Relaxed structures from a DFT study of interstitial N next to interstitial O in SiC (P63mc)

They can include metastable forms and reference structures, such as a clean host or a free molecule. Learned potentials proposed many of the starting structures, and made any amorphous part.

A periodic cell (C200NOSi200, charge +2, net moment 1 μB), relaxed in HSE06:
402
Lattice="15.3642 0 0 -7.6821 13.3058 0 0 0 20.1129" pbc="T T T"
Si 0.001 5.315 -0.002
Si 3.073 5.319 0.002
Si 6.145 5.315 -0.002
C -3.061 10.609 1.842
C 9.207 10.609 1.842
C 1.535 2.648 1.885
C 4.61 2.648 1.885
C 7.682 2.65 1.886
C 10.755 2.651 1.886
C 13.827 2.65 1.886
C 0.004 5.305 1.887
C 3.073 5.309 1.891
C 6.141 5.305 1.887
C 9.217 5.307 1.882
C 12.292 5.307 1.882
C -1.53 7.956 1.865
C 1.539 7.973 1.883
C 4.607 7.973 1.883
C 7.675 7.956 1.865
C 10.755 7.961 1.868
C 0.011 10.638 1.867
C 3.073 10.638 1.88
C 6.134 10.638 1.867
C -4.61 13.283 1.875
C -1.517 13.302 1.851
C 1.539 13.298 1.884
C 4.606 13.298 1.884
C 7.663 13.302 1.851
Si -6.188 12.383 2.416
Si -3.031 12.383 2.416
Si -0.003 1.762 2.503
Si 3.073 1.772 2.482
Si 6.148 1.762 2.503
Si 9.219 1.765 2.512
Si 12.29 1.765 2.512
Si -1.535 4.423 2.511
Si 1.538 4.421 2.516
Si 4.607 4.421 2.516
Si 7.68 4.423 2.511
Si 10.755 4.423 2.51
Si -3.069 7.078 2.498
Si 0.008 7.078 2.504
Si 3.073 7.085 2.512
Si 6.137 7.078 2.504
Si 9.214 7.078 2.498
Si -4.61 9.734 2.456
Si -1.509 9.725 2.46
Si 1.542 9.747 2.505
Si 4.603 9.747 2.505
Si 7.655 9.725 2.46
Si 0.006 12.409 2.501
Si 3.073 12.41 2.51
Si 6.139 12.409 2.501
C -1.485 9.704 4.342
C 7.63 9.704 4.342
C -6.198 12.36 4.284
C -3.021 12.36 4.284
C 3.073 1.729 4.412
C 0.003 1.757 4.404
C 6.142 1.757 4.404
C 9.217 1.764 4.407
C 12.293 1.764 4.407
C -1.532 4.419 4.406
C 1.544 4.403 4.416
C 4.601 4.403 4.416
C 7.677 4.419 4.406
C 10.755 4.423 4.404
C -3.068 7.078 4.394
C 0.014 7.068 4.398
C 3.073 7.079 4.407
C 6.131 7.068 4.398
C 9.213 7.078 4.394
C -4.61 9.732 4.36
C 1.543 9.746 4.4
C 4.602 9.746 4.4
C -0.005 12.409 4.405
C 3.073 12.41 4.405
C 6.15 12.409 4.405
Si -4.61 13.214 4.638
Si -3.004 10.571 4.875
Si 9.149 10.571 4.875
Si 1.53 2.632 5.039
Si 4.615 2.632 5.039
Si 7.682 2.649 5.027
Si 13.827 2.649 5.027
Si 10.755 2.65 5.026
Si 0.007 5.3 5.026
Si 3.073 5.307 5.033
Si 6.138 5.3 5.026
Si 9.216 5.304 5.022
Si 12.293 5.304 5.022
Si -1.519 7.945 5.007
Si 7.664 7.945 5.007
Si 10.755 7.95 5.003
Si 1.54 7.971 5.022
Si 4.605 7.971 5.022
Si 0.013 10.63 5.011
Si 3.073 10.636 5.023
Si 6.132 10.63 5.011
Si -7.673 13.296 5.008
Si -1.546 13.296 5.008
Si 1.536 13.297 5.023
Si 4.609 13.297 5.023
O -4.61 12.727 6.272
C -2.971 10.503 6.771
C 9.116 10.503 6.771
C -1.527 2.651 6.919
C 1.541 2.67 6.939
C 4.604 2.67 6.939
C 7.672 2.651 6.919
C 10.755 2.652 6.913
C 0.008 5.315 6.914
C 3.073 5.324 6.922
C 6.137 5.315 6.914
C 9.214 5.306 6.911
C 12.296 5.306 6.911
C -1.512 7.943 6.899
C 7.657 7.943 6.899
C 1.539 7.983 6.91
C 4.607 7.983 6.91
C 10.755 7.953 6.897
C -0.006 10.64 6.904
C 3.073 10.643 6.911
C 6.151 10.64 6.904
C -7.631 13.299 6.922
C -1.589 13.299 6.922
C 1.529 13.299 6.912
C 4.616 13.299 6.912
Si -4.61 11.135 6.959
C 3.073 0.057 7.547
Si 7.681 0.88 7.548
Si 10.755 0.882 7.544
Si 13.829 0.88 7.548
Si 9.218 3.537 7.545
Si 12.291 3.537 7.545
Si -1.528 6.187 7.542
Si 1.537 6.214 7.548
Si 4.608 6.214 7.548
Si 7.673 6.187 7.542
Si 10.755 6.181 7.538
Si -3.044 8.79 7.516
Si 9.189 8.79 7.516
Si 0.005 8.863 7.537
Si 3.073 8.871 7.541
Si 6.141 8.863 7.537
Si -1.542 11.519 7.531
Si 1.535 11.527 7.539
Si 4.61 11.527 7.539
Si 7.687 11.52 7.531
Si -0.008 3.564 7.558
Si 3.073 3.57 7.577
Si 6.153 3.564 7.558
Si 1.432 0.996 7.716
Si 4.713 0.996 7.716
N -4.61 12.147 8.301
C 7.679 0.895 9.44
C 10.755 0.892 9.434
C 13.83 0.895 9.44
C -0.01 3.579 9.45
C 6.155 3.579 9.45
C 9.219 3.555 9.436
C 12.29 3.555 9.436
C -1.545 6.23 9.433
C 1.533 6.226 9.44
C 4.612 6.226 9.44
C 7.691 6.23 9.433
C 10.755 6.222 9.429
C -3.085 8.911 9.412
C -0.005 8.884 9.429
C 3.073 8.881 9.432
C 6.15 8.884 9.429
C 9.23 8.911 9.412
C 1.532 11.54 9.431
C 4.613 11.54 9.431
C -1.553 11.555 9.426
C 7.698 11.554 9.426
C 3.073 3.573 9.469
C 1.503 0.964 9.57
C 4.642 0.964 9.57
C -4.61 11.756 9.63
Si -4.61 7.997 10.05
Si 6.164 0.018 10.11
Si 9.221 0.007 10.061
Si 12.289 0.007 10.061
Si 15.346 0.018 10.11
Si -1.541 2.675 10.068
Si 1.519 2.737 10.128
Si 4.626 2.737 10.128
Si 7.686 2.675 10.068
Si 10.755 2.667 10.06
Si -3.075 5.331 10.058
Si 9.22 5.331 10.058
Si -0.007 5.352 10.068
Si 3.073 5.354 10.075
Si 6.153 5.352 10.068
Si -1.538 8.004 10.055
Si 1.536 7.999 10.059
Si 4.609 7.999 10.059
Si 7.684 8.004 10.055
Si -3.044 10.666 10.098
Si 0 10.654 10.056
Si 3.073 10.653 10.057
Si 6.145 10.654 10.056
Si 9.19 10.666 10.098
Si 3.073 0.181 10.286
C 9.218 0.011 11.944
C 12.292 0.011 11.944
C -1.537 2.675 11.949
C 7.682 2.675 11.949
C 10.755 2.671 11.943
C -3.075 5.335 11.94
C -0.005 5.346 11.95
C 6.15 5.346 11.95
C 9.22 5.335 11.94
C -4.61 8.002 11.933
C -1.544 8.005 11.937
C 1.534 8.002 11.942
C 4.612 8.002 11.942
C 7.689 8.005 11.937
C -0.005 10.661 11.941
C 3.073 10.659 11.94
C 6.15 10.661 11.941
C -0.007 0.013 11.978
C 6.152 0.013 11.978
C 1.534 2.706 11.996
C 4.612 2.706 11.996
C 3.073 5.349 11.958
C -6.138 10.673 11.961
C -3.082 10.673 11.961
C 3.073 0.075 12.092
Si -0.005 1.798 12.599
Si 6.15 1.798 12.599
Si 9.22 1.786 12.577
Si 12.29 1.786 12.577
Si 10.755 4.445 12.573
Si -1.539 4.451 12.578
Si 1.532 4.477 12.603
Si 4.613 4.477 12.603
Si 7.684 4.451 12.578
Si -3.075 7.108 12.57
Si -0.004 7.118 12.575
Si 3.073 7.121 12.579
Si 6.149 7.118 12.575
Si 9.22 7.108 12.57
Si -4.61 9.767 12.587
Si -1.534 9.772 12.581
Si 1.536 9.772 12.572
Si 4.609 9.772 12.572
Si 7.679 9.772 12.581
Si -6.155 12.446 12.623
Si -3.064 12.446 12.623
Si 0.008 12.43 12.589
Si 3.073 12.431 12.574
Si 6.137 12.43 12.589
Si 3.073 1.848 12.661
C 0 1.787 14.482
C 3.073 1.809 14.522
C 6.145 1.787 14.482
C 9.218 1.783 14.465
C 12.291 1.783 14.465
C -1.536 4.446 14.466
C 7.682 4.446 14.466
C 10.755 4.443 14.461
C 1.535 4.459 14.485
C 4.61 4.459 14.485
C -3.074 7.106 14.458
C -0.002 7.111 14.463
C 3.073 7.113 14.467
C 6.147 7.111 14.463
C 9.219 7.106 14.458
C -4.61 9.767 14.468
C -1.537 9.769 14.466
C 1.535 9.769 14.461
C 4.61 9.769 14.461
C 7.683 9.769 14.466
C -6.149 12.43 14.495
C -3.07 12.43 14.495
C 0.003 12.427 14.473
C 3.073 12.428 14.462
C 6.142 12.427 14.473
Si -0.007 0.012 15.1
Si 3.073 0.018 15.107
Si 6.152 0.012 15.1
Si 9.222 0.009 15.088
Si 12.288 0.009 15.088
Si -1.54 2.673 15.091
Si 1.529 2.686 15.113
Si 4.616 2.686 15.113
Si 7.685 2.673 15.091
Si 10.755 2.669 15.086
Si -3.074 5.33 15.084
Si -0.004 5.338 15.093
Si 3.073 5.343 15.101
Si 6.15 5.338 15.093
Si 9.22 5.33 15.084
Si -4.61 7.988 15.083
Si -1.538 7.991 15.084
Si 1.535 7.995 15.086
Si 4.61 7.995 15.086
Si 7.683 7.991 15.084
Si -6.147 10.651 15.095
Si -3.072 10.651 15.095
Si 0.003 10.653 15.088
Si 3.073 10.653 15.083
Si 6.143 10.653 15.088
C -0.004 0.006 16.978
C 3.073 0.006 16.983
C 6.149 0.006 16.978
C 9.221 0.004 16.969
C 12.289 0.004 16.969
C -1.539 2.667 16.973
C 1.532 2.671 16.989
C 4.613 2.671 16.989
C 7.684 2.667 16.973
C 10.755 2.664 16.97
C -3.074 5.324 16.968
C -0.002 5.327 16.975
C 3.073 5.329 16.982
C 6.147 5.327 16.975
C 9.219 5.324 16.968
C -4.61 7.982 16.963
C -1.536 7.984 16.966
C 1.536 7.987 16.97
C 4.609 7.987 16.97
C 7.681 7.984 16.966
C -6.147 10.644 16.973
C -3.072 10.644 16.973
C 0.002 10.646 16.969
C 3.073 10.647 16.966
C 6.144 10.646 16.969
Si 1.533 0.893 17.602
Si 4.612 0.893 17.602
Si 7.689 0.893 17.596
Si 10.755 0.89 17.599
Si 13.821 0.893 17.596
Si -0.005 3.554 17.606
Si 3.073 3.555 17.609
Si 6.151 3.554 17.606
Si 9.22 3.551 17.599
Si 12.289 3.551 17.599
Si -1.538 6.209 17.596
Si 1.535 6.213 17.603
Si 4.61 6.213 17.603
Si 7.683 6.209 17.596
Si 10.755 6.207 17.593
Si -3.073 8.865 17.589
Si 0.001 8.871 17.595
Si 3.073 8.873 17.597
Si 6.145 8.871 17.595
Si 9.218 8.865 17.589
Si -4.61 11.532 17.594
Si -1.533 11.533 17.593
Si 1.539 11.535 17.594
Si 4.607 11.535 17.594
Si 7.678 11.533 17.593
C 1.534 0.883 19.49
C 4.611 0.883 19.49
C 7.69 0.887 19.483
C 10.755 0.885 19.49
C 13.819 0.887 19.483
C -0.003 3.543 19.496
C 3.073 3.545 19.498
C 6.148 3.543 19.496
C 9.219 3.543 19.49
C 12.29 3.543 19.49
C -1.536 6.198 19.486
C 1.536 6.205 19.495
C 4.609 6.205 19.495
C 7.681 6.198 19.486
C 10.755 6.198 19.485
C -3.072 8.854 19.475
C 0.001 8.865 19.485
C 3.073 8.867 19.489
C 6.144 8.865 19.485
C 9.217 8.854 19.475
C -4.61 11.522 19.482
C -1.533 11.527 19.48
C 1.539 11.53 19.484
C 4.606 11.53 19.484
C 7.678 11.527 19.48
Si 6.158 -0.001 20.085
Si 15.351 -0.001 20.085
Si 1.534 2.657 20.106
Si 4.611 2.657 20.106
Si 7.685 2.657 20.11
Si 10.755 2.656 20.11
Si 13.824 2.657 20.11
Si 9.218 5.314 20.107
Si 12.291 5.314 20.107
Si -1.534 7.969 20.094
Si 1.538 7.979 20.108
Si 4.608 7.979 20.108
Si 7.679 7.969 20.094
Si 10.755 7.968 20.093
Si -3.068 10.626 20.075
Si 0.007 10.641 20.095
Si 3.073 10.641 20.105
Si 6.138 10.641 20.095
Si 9.213 10.626 20.075
Si -4.61 13.299 20.09
Si 1.539 13.302 20.107
Si 4.606 13.302 20.107

A periodic cell (C200NOSi200, charge +1), relaxed in HSE06:
402
Lattice="15.3642 0 0 -7.6821 13.3058 0 0 0 20.1129" pbc="T T T"
Si 0 5.315 -0.001
Si 3.073 5.319 0.002
Si 6.145 5.315 -0.001
C -3.062 10.609 1.839
C 9.207 10.608 1.838
C 7.663 13.302 1.85
C 1.535 2.649 1.884
C 4.61 2.649 1.884
C 7.682 2.65 1.885
C 10.755 2.651 1.885
C 13.828 2.65 1.885
C 0.003 5.306 1.886
C 3.073 5.31 1.89
C 6.141 5.305 1.886
C 9.217 5.307 1.881
C 12.293 5.307 1.881
C -1.531 7.957 1.865
C 1.538 7.974 1.882
C 4.607 7.974 1.882
C 7.675 7.955 1.863
C 10.755 7.959 1.864
C 0.01 10.638 1.867
C 3.072 10.638 1.881
C 6.134 10.638 1.865
C -4.61 13.284 1.873
C -1.518 13.302 1.851
C 1.539 13.298 1.884
C 4.607 13.298 1.883
Si -6.187 12.382 2.418
Si -3.032 12.382 2.419
Si -0.002 1.762 2.506
Si 3.072 1.771 2.486
Si 6.147 1.762 2.506
Si 9.219 1.765 2.513
Si 12.291 1.765 2.513
Si -1.535 4.423 2.513
Si 1.538 4.422 2.518
Si 4.607 4.422 2.518
Si 7.68 4.422 2.513
Si 10.755 4.423 2.511
Si -3.069 7.079 2.499
Si 0.007 7.079 2.506
Si 3.073 7.086 2.513
Si 6.138 7.078 2.505
Si 9.214 7.079 2.499
Si -4.609 9.732 2.456
Si -1.513 9.727 2.465
Si 1.541 9.748 2.507
Si 4.604 9.748 2.506
Si 7.655 9.725 2.461
Si 0.005 12.409 2.503
Si 3.073 12.41 2.511
Si 6.141 12.409 2.503
C -4.609 9.726 4.35
C -1.491 9.709 4.344
C 7.631 9.704 4.337
C -6.197 12.356 4.281
C -3.022 12.36 4.283
C 3.072 1.731 4.412
C 0.004 1.757 4.404
C 6.142 1.757 4.404
C 9.217 1.764 4.407
C 12.293 1.764 4.407
C -1.532 4.42 4.406
C 1.544 4.407 4.414
C 4.601 4.405 4.414
C 7.677 4.419 4.406
C 10.755 4.422 4.404
C -3.068 7.077 4.394
C 0.012 7.072 4.398
C 3.072 7.082 4.406
C 6.132 7.069 4.397
C 9.213 7.077 4.394
C 1.542 9.748 4.4
C 4.603 9.748 4.4
C -0.005 12.41 4.404
C 3.073 12.411 4.405
C 6.152 12.409 4.404
Si -4.611 13.212 4.649
Si -3.016 10.572 4.891
Si 9.157 10.564 4.882
Si 1.53 2.637 5.044
Si 4.614 2.635 5.045
Si 7.681 2.648 5.03
Si 10.755 2.65 5.027
Si 13.829 2.648 5.03
Si 0.006 5.304 5.028
Si 3.072 5.309 5.035
Si 6.138 5.302 5.028
Si 9.216 5.304 5.024
Si 12.294 5.304 5.024
Si 7.665 7.948 5.009
Si -1.521 7.95 5.01
Si 1.539 7.973 5.024
Si 4.606 7.973 5.024
Si 10.755 7.952 5.005
Si 0.008 10.631 5.014
Si 3.073 10.637 5.025
Si 6.138 10.631 5.014
Si -7.668 13.293 5.013
Si -1.548 13.294 5.013
Si 1.536 13.297 5.025
Si 4.612 13.297 5.025
O -4.613 12.746 6.268
C -2.992 10.51 6.776
C 9.125 10.487 6.755
C -1.527 2.651 6.919
C 1.53 2.692 6.937
C 4.613 2.684 6.939
C 7.674 2.651 6.919
C 10.756 2.651 6.914
C 0.003 5.324 6.914
C 3.073 5.329 6.922
C 6.14 5.319 6.915
C 9.214 5.305 6.911
C 12.296 5.306 6.911
C -1.517 7.949 6.9
C 7.658 7.942 6.9
C 10.756 7.947 6.897
C 1.538 7.986 6.91
C 4.608 7.985 6.91
C -0.012 10.642 6.904
C 3.074 10.644 6.911
C 6.16 10.643 6.905
C -7.628 13.3 6.92
C -1.581 13.3 6.921
C 1.532 13.3 6.912
C 4.619 13.3 6.912
Si -4.625 11.187 7.016
C 3.075 0.134 7.527
Si 7.679 0.876 7.547
Si 10.757 0.881 7.544
Si 13.837 0.875 7.546
Si 9.218 3.536 7.545
Si 12.293 3.536 7.545
Si -1.531 6.194 7.542
Si 1.536 6.216 7.548
Si 4.61 6.216 7.548
Si 7.675 6.19 7.542
Si 10.755 6.183 7.539
Si -3.051 8.801 7.518
Si 9.194 8.794 7.515
Si 0.001 8.867 7.537
Si 3.073 8.873 7.541
Si 6.145 8.867 7.537
Si -1.559 11.52 7.532
Si 1.533 11.527 7.539
Si 4.617 11.526 7.539
Si 7.716 11.518 7.532
Si -0.009 3.571 7.556
Si 3.072 3.57 7.574
Si 6.153 3.567 7.556
Si 1.449 1.002 7.704
Si 4.704 0.993 7.707
N -4.705 12.186 8.309
C 7.681 0.896 9.44
C 10.756 0.891 9.435
C 13.832 0.895 9.44
C -0.009 3.58 9.45
C 6.155 3.577 9.45
C 9.22 3.556 9.436
C 12.291 3.556 9.436
C -1.545 6.231 9.434
C 1.534 6.226 9.439
C 4.612 6.226 9.439
C 7.69 6.229 9.434
C 10.755 6.224 9.43
C -3.082 8.914 9.415
C -0.004 8.884 9.429
C 3.073 8.881 9.433
C 6.15 8.884 9.429
C 9.228 8.914 9.414
C 1.534 11.539 9.431
C 4.615 11.539 9.431
C -1.546 11.556 9.426
C 7.697 11.553 9.428
C 3.073 3.572 9.467
C 1.505 0.962 9.57
C 4.643 0.957 9.571
C -4.614 11.715 9.664
Si -4.609 8.006 10.045
Si -0.01 0.017 10.102
Si 6.16 0.018 10.104
Si 9.22 0.006 10.058
Si 12.292 0.006 10.058
Si -1.538 2.674 10.064
Si 1.521 2.728 10.124
Si 4.625 2.726 10.124
Si 7.685 2.674 10.065
Si 10.756 2.667 10.058
Si -3.075 5.333 10.056
Si 9.221 5.333 10.056
Si -0.008 5.351 10.066
Si 3.073 5.35 10.072
Si 6.153 5.35 10.066
Si -1.544 8.009 10.053
Si 1.535 8 10.057
Si 4.612 8 10.057
Si 7.69 8.008 10.053
Si -6.157 10.69 10.107
Si -3.062 10.693 10.093
Si -0.004 10.657 10.053
Si 3.074 10.654 10.054
Si 6.153 10.656 10.053
Si 3.072 0.147 10.267
C 9.219 0.01 11.944
C 12.293 0.01 11.944
C -1.536 2.674 11.949
C 7.682 2.674 11.949
C 10.755 2.67 11.943
C -3.074 5.334 11.941
C -0.004 5.346 11.95
C 6.15 5.345 11.95
C 9.22 5.334 11.941
C -4.609 8.002 11.934
C -1.542 8.004 11.938
C 1.534 8.001 11.942
C 4.612 8.001 11.942
C 7.688 8.003 11.939
C -0.004 10.66 11.941
C 3.073 10.658 11.939
C 6.15 10.659 11.942
C -0.006 0.01 11.977
C 6.153 0.011 11.978
C 1.534 2.706 11.996
C 4.612 2.705 11.996
C 3.073 5.348 11.957
C -6.147 10.664 11.979
C -3.075 10.667 11.97
C 3.073 0.073 12.087
Si -0.002 1.794 12.595
Si 6.148 1.795 12.595
Si 9.22 1.784 12.574
Si 12.291 1.784 12.574
Si 10.755 4.445 12.571
Si -1.538 4.45 12.575
Si 1.532 4.474 12.6
Si 4.613 4.473 12.6
Si 7.684 4.45 12.575
Si -3.075 7.11 12.567
Si -0.005 7.118 12.573
Si 3.073 7.119 12.577
Si 6.15 7.117 12.573
Si 9.22 7.109 12.567
Si -4.609 9.769 12.585
Si -1.537 9.773 12.581
Si 1.535 9.772 12.569
Si 4.61 9.772 12.57
Si 7.68 9.77 12.585
Si -6.152 12.441 12.62
Si -3.066 12.442 12.619
Si 0.007 12.428 12.587
Si 3.073 12.43 12.571
Si 6.14 12.428 12.586
Si 3.073 1.841 12.654
C 0 1.786 14.481
C 3.073 1.808 14.52
C 6.145 1.786 14.481
C 9.218 1.782 14.465
C 12.292 1.782 14.465
C -1.536 4.445 14.465
C 7.682 4.445 14.465
C 10.755 4.442 14.461
C 1.535 4.458 14.484
C 4.61 4.458 14.484
C -3.073 7.105 14.458
C -0.002 7.109 14.463
C 3.073 7.111 14.467
C 6.147 7.109 14.463
C 9.219 7.105 14.458
C -4.609 9.765 14.471
C -1.535 9.767 14.469
C 1.536 9.767 14.46
C 4.609 9.767 14.461
C 7.679 9.765 14.471
C -6.149 12.429 14.496
C -3.069 12.429 14.495
C 0.004 12.426 14.473
C 3.073 12.427 14.461
C 6.142 12.426 14.473
Si -0.006 0.01 15.098
Si 3.073 0.016 15.104
Si 6.152 0.01 15.098
Si 9.222 0.007 15.086
Si 12.289 0.007 15.086
Si -1.539 2.672 15.089
Si 1.53 2.684 15.11
Si 4.615 2.684 15.11
Si 7.685 2.672 15.089
Si 10.755 2.668 15.084
Si -3.074 5.33 15.082
Si -0.004 5.337 15.091
Si 3.073 5.341 15.099
Si 6.149 5.337 15.091
Si 9.22 5.33 15.082
Si -4.609 7.988 15.081
Si -1.537 7.991 15.083
Si 1.535 7.994 15.084
Si 4.61 7.994 15.085
Si 7.682 7.99 15.084
Si -6.148 10.649 15.093
Si -3.071 10.65 15.093
Si 0.003 10.651 15.087
Si 3.073 10.652 15.081
Si 6.142 10.651 15.088
C -0.004 0.005 16.978
C 3.073 0.005 16.982
C 6.149 0.005 16.978
C 9.221 0.003 16.969
C 12.289 0.003 16.969
C -1.539 2.667 16.972
C 1.532 2.67 16.988
C 4.613 2.67 16.988
C 7.684 2.667 16.973
C 10.755 2.664 16.97
C -3.073 5.323 16.967
C -0.002 5.327 16.975
C 3.073 5.329 16.981
C 6.147 5.326 16.975
C 9.219 5.323 16.967
C -1.536 7.983 16.967
C 1.536 7.986 16.97
C 4.609 7.986 16.97
C 7.681 7.982 16.967
C 10.755 7.981 16.963
C -3.072 10.644 16.973
C 0.002 10.646 16.969
C 3.073 10.647 16.966
C 6.143 10.646 16.97
C 9.217 10.643 16.973
Si 1.534 0.892 17.601
Si 4.612 0.892 17.601
Si 7.688 0.892 17.596
Si 10.755 0.89 17.598
Si 13.821 0.892 17.596
Si 9.22 3.55 17.598
Si 12.289 3.55 17.598
Si -0.005 3.553 17.605
Si 3.073 3.554 17.608
Si 6.15 3.553 17.605
Si -1.538 6.209 17.596
Si 1.535 6.213 17.603
Si 4.61 6.213 17.603
Si 7.683 6.208 17.596
Si 10.755 6.206 17.593
Si -3.073 8.865 17.588
Si 0 8.871 17.595
Si 3.073 8.873 17.596
Si 6.145 8.87 17.595
Si 9.218 8.864 17.588
Si -4.609 11.532 17.593
Si -1.533 11.532 17.592
Si 1.539 11.534 17.594
Si 4.606 11.534 17.594
Si 7.678 11.532 17.592
C 1.534 0.883 19.489
C 4.611 0.883 19.489
C 7.69 0.887 19.482
C 10.755 0.884 19.49
C 13.819 0.887 19.482
C -0.002 3.543 19.495
C 3.073 3.545 19.497
C 6.148 3.543 19.495
C 9.22 3.542 19.49
C 12.29 3.542 19.49
C -1.536 6.198 19.486
C 1.536 6.205 19.494
C 4.609 6.205 19.494
C 7.681 6.197 19.485
C 10.755 6.196 19.483
C -3.072 8.853 19.474
C 0.001 8.865 19.485
C 3.073 8.867 19.488
C 6.144 8.864 19.485
C 9.217 8.853 19.474
C -4.61 11.522 19.481
C -1.532 11.526 19.479
C 1.539 11.53 19.484
C 4.605 11.53 19.483
C 7.678 11.526 19.478
Si 1.534 2.657 20.107
Si 4.611 2.657 20.107
Si 7.685 2.656 20.11
Si 10.755 2.656 20.111
Si 13.825 2.656 20.11
Si 9.218 5.313 20.107
Si 12.291 5.313 20.107
Si -1.534 7.969 20.095
Si 1.537 7.979 20.109
Si 4.608 7.979 20.108
Si 7.679 7.968 20.094
Si 10.755 7.967 20.092
Si -3.068 10.626 20.075
Si 0.006 10.641 20.096
Si 3.073 10.641 20.106
Si 6.139 10.641 20.095
Si 9.213 10.626 20.075
Si -4.609 13.299 20.091
Si -1.524 13.304 20.086
Si 1.539 13.302 20.108
Si 4.606 13.302 20.108
Si 7.67 13.304 20.086
